Relaxed structures: Ir(111) on TiO2(110) (brookite structure)

The metal film is strained to fit the substrate, and the learned potential PET-MAD placed it. DFT then relaxed the substrate's upper half and the film's two nearest planes, with the rest of the film rigid.

The substrate's slab alone (64 O and 32 Ti atoms), relaxed in r2SCAN+rVV10:
96
Lattice="0 5.4434 0 -21.0056 0 0 0 0 27.6151" pbc="T T F"
O -16.553 1.974 5.5
O -6.05 1.974 5.5
O -11.488 3.722 5.784
O -0.985 3.722 5.784
O -19.255 4.314 5.97
O -8.752 4.314 5.97
O -19.132 1.864 6.11
O -8.629 1.864 6.11
O -13.744 5.202 6.058
O -3.241 5.202 6.058
Ti -15.301 0.796 6.253
Ti -4.798 0.796 6.253
Ti -17.625 3.183 6.277
Ti -7.122 3.183 6.277
O -10.935 0.993 6.458
O -0.433 0.993 6.458
O -14.132 2.246 6.528
O -3.63 2.246 6.528
O -16.578 4.71 6.454
O -6.075 4.71 6.454
Ti -20.674 2.935 6.616
Ti -10.172 2.935 6.616
Ti -12.193 5.083 6.922
Ti -1.69 5.083 6.922
Ti -19.662 0.308 7.065
Ti -9.16 0.308 7.065
O -20.776 4.433 7.96
O -10.273 4.433 7.96
O -15.548 0.899 8.089
O -5.045 0.899 8.089
O -17.809 3.223 8.161
O -7.306 3.223 8.161
Ti -13.979 2.324 8.275
Ti -3.477 2.324 8.275
O -18.336 0.509 8.415
O -7.833 0.509 8.415
O -12.443 3.429 8.383
O -1.94 3.429 8.383
O -20.382 2.006 8.496
O -9.879 2.006 8.496
O -12.774 0.665 8.569
O -2.271 0.665 8.569
Ti -16.654 4.905 8.569
Ti -6.151 4.905 8.569
O -15.263 3.627 8.73
O -4.761 3.627 8.73
Ti -18.636 2.206 9.537
Ti -8.133 2.206 9.537
Ti -10.89 3.237 9.452
Ti -0.387 3.237 9.452
O -14.273 1.812 10.241
O -3.773 1.823 10.273
Ti -12.885 0.532 10.422
Ti -2.347 0.549 10.422
O -9.084 3.518 10.395
O -16.741 4.785 10.424
O -6.178 4.861 10.421
O -19.648 3.445 10.485
O -17.087 2.029 10.623
O -11.214 4.905 10.618
O -0.681 4.943 10.573
Ti -15.532 3.119 10.722
Ti -5.002 3.173 10.73
O -6.631 2.131 10.753
O -11.679 2.176 10.814
O -1.214 2.228 10.836
O -13.977 4.525 10.886
O -3.443 4.547 10.915
O -19.254 1.018 11.021
O -8.779 1.078 11.071
Ti -20.342 5.141 11.921
Ti -9.856 5.161 11.917
Ti -17.3 0.363 12.073
Ti -6.72 0.453 12.1
Ti -8.543 2.708 12.311
Ti -19.325 2.518 12.371
O -2.407 0.733 12.539
O -13.049 0.787 12.486
O -15.337 3.164 12.472
O -4.872 3.244 12.482
O -18.584 4.452 12.521
O -7.941 4.486 12.504
Ti -11.83 2.192 12.691
Ti -1.362 2.265 12.72
Ti -14.174 4.619 12.731
O -10.193 3.381 12.795
Ti -3.66 4.658 12.756
O -15.777 0.192 12.942
O -20.879 3.581 12.876
O -5.185 0.305 12.963
O -20.75 1.133 13.023
O -10.494 0.823 13.116
O -18.022 1.721 13.21
O -7.513 1.665 13.29
O -12.84 3.497 13.421
O -2.439 3.463 13.51

The substrate's slab alone (64 O and 32 Ti atoms), relaxed in r2SCAN+rVV10:
96
Lattice="0 5.4434 0 -21.0056 0 0 0 0 27.6151" pbc="T T F"
O -16.553 1.974 5.5
O -6.05 1.974 5.5
O -11.488 3.722 5.784
O -0.985 3.722 5.784
O -19.255 4.314 5.97
O -8.752 4.314 5.97
O -19.132 1.864 6.11
O -8.629 1.864 6.11
O -13.744 5.202 6.058
O -3.241 5.202 6.058
Ti -15.301 0.796 6.253
Ti -4.798 0.796 6.253
Ti -17.625 3.183 6.277
Ti -7.122 3.183 6.277
O -10.935 0.993 6.458
O -0.433 0.993 6.458
O -14.132 2.246 6.528
O -3.63 2.246 6.528
O -16.578 4.71 6.454
O -6.075 4.71 6.454
Ti -20.674 2.935 6.616
Ti -10.172 2.935 6.616
Ti -12.193 5.083 6.922
Ti -1.69 5.083 6.922
Ti -19.662 0.308 7.065
Ti -9.16 0.308 7.065
O -20.776 4.433 7.96
O -10.273 4.433 7.96
O -15.548 0.899 8.089
O -5.045 0.899 8.089
O -17.809 3.223 8.161
O -7.306 3.223 8.161
Ti -13.979 2.324 8.275
Ti -3.477 2.324 8.275
O -18.336 0.509 8.415
O -7.833 0.509 8.415
O -12.443 3.429 8.383
O -1.94 3.429 8.383
O -20.382 2.006 8.496
O -9.879 2.006 8.496
O -12.774 0.665 8.569
O -2.271 0.665 8.569
Ti -16.654 4.905 8.569
Ti -6.151 4.905 8.569
O -15.263 3.627 8.73
O -4.761 3.627 8.73
Ti -18.636 2.206 9.537
Ti -8.133 2.206 9.537
Ti -10.89 3.237 9.452
Ti -0.387 3.237 9.452
O -14.261 1.819 10.261
O -3.758 1.819 10.261
Ti -12.87 0.541 10.422
Ti -2.367 0.541 10.422
O -16.748 4.783 10.422
O -6.245 4.783 10.422
O -19.646 3.439 10.493
O -9.143 3.439 10.493
O -17.082 2.021 10.607
O -6.58 2.021 10.607
O -11.188 4.938 10.575
O -0.686 4.938 10.575
Ti -15.543 3.123 10.715
Ti -5.041 3.123 10.715
O -11.716 2.224 10.83
O -1.213 2.224 10.83
O -13.976 4.547 10.902
O -3.473 4.547 10.902
O -19.251 1.013 11.029
O -8.748 1.013 11.029
Ti -20.365 5.139 11.924
Ti -9.863 5.139 11.924
Ti -17.33 0.365 12.069
Ti -6.827 0.365 12.069
Ti -19.35 2.514 12.373
Ti -8.847 2.514 12.373
O -12.945 0.736 12.536
O -2.442 0.736 12.536
O -15.39 3.2 12.464
O -4.887 3.2 12.464
O -18.588 4.453 12.53
O -8.085 4.453 12.53
Ti -11.898 2.263 12.715
Ti -1.395 2.263 12.715
Ti -14.222 4.649 12.739
Ti -3.719 4.649 12.739
O -15.779 0.244 12.934
O -5.277 0.244 12.934
O -20.894 3.583 12.879
O -10.391 3.583 12.879
O -20.771 1.133 13.019
O -10.268 1.133 13.019
O -18.035 1.724 13.206
O -7.532 1.724 13.206
O -12.97 3.471 13.494
O -2.467 3.471 13.494

The strained film alone (72 Ir atoms), relaxed in r2SCAN+rVV10:
72
Lattice="0 5.4434 0 -21.0056 0 0 0 0 27.6151" pbc="T T F"
Ir -19.953 0.226 15.543
Ir -15.285 0.529 15.543
Ir -10.617 0.831 15.543
Ir -5.949 1.134 15.543
Ir -1.282 1.436 15.543
Ir -17.619 1.738 15.543
Ir -12.951 2.041 15.543
Ir -8.283 2.343 15.543
Ir -3.616 2.646 15.543
Ir -19.953 2.948 15.543
Ir -15.285 3.25 15.543
Ir -10.617 3.553 15.543
Ir -5.949 3.855 15.543
Ir -1.282 4.158 15.543
Ir -17.619 4.46 15.543
Ir -12.951 4.762 15.543
Ir -8.283 5.065 15.543
Ir -3.616 5.367 15.543
Ir -2.058 0.061 17.718
Ir -18.395 0.364 17.718
Ir -13.727 0.666 17.718
Ir -9.06 0.968 17.718
Ir -4.392 1.271 17.718
Ir -20.729 1.573 17.718
Ir -16.061 1.876 17.718
Ir -11.393 2.178 17.718
Ir -6.726 2.48 17.718
Ir -2.058 2.783 17.718
Ir -18.395 3.085 17.718
Ir -13.727 3.388 17.718
Ir -9.06 3.69 17.718
Ir -4.392 3.992 17.718
Ir -20.729 4.295 17.718
Ir -16.061 4.597 17.718
Ir -11.393 4.9 17.718
Ir -6.726 5.202 17.718
Ir -0.501 0.193 19.893
Ir -16.839 0.496 19.893
Ir -12.171 0.798 19.893
Ir -7.503 1.1 19.893
Ir -2.835 1.403 19.893
Ir -19.173 1.705 19.893
Ir -14.505 2.008 19.893
Ir -9.837 2.31 19.893
Ir -5.169 2.612 19.893
Ir -0.501 2.915 19.893
Ir -16.839 3.217 19.893
Ir -12.171 3.52 19.893
Ir -7.503 3.822 19.893
Ir -2.835 4.125 19.893
Ir -19.173 4.427 19.893
Ir -14.505 4.729 19.893
Ir -9.837 5.032 19.893
Ir -5.169 5.334 19.893
Ir -19.951 0.294 22.107
Ir -15.283 0.596 22.107
Ir -10.615 0.899 22.107
Ir -5.947 1.201 22.107
Ir -1.279 1.504 22.107
Ir -17.617 1.806 22.107
Ir -12.949 2.108 22.107
Ir -8.281 2.411 22.107
Ir -3.613 2.713 22.107
Ir -19.951 3.016 22.107
Ir -15.283 3.318 22.107
Ir -10.615 3.62 22.107
Ir -5.947 3.923 22.107
Ir -1.279 4.225 22.107
Ir -17.617 4.528 22.107
Ir -12.949 4.83 22.107
Ir -8.281 5.132 22.107
Ir -3.613 5.435 22.107
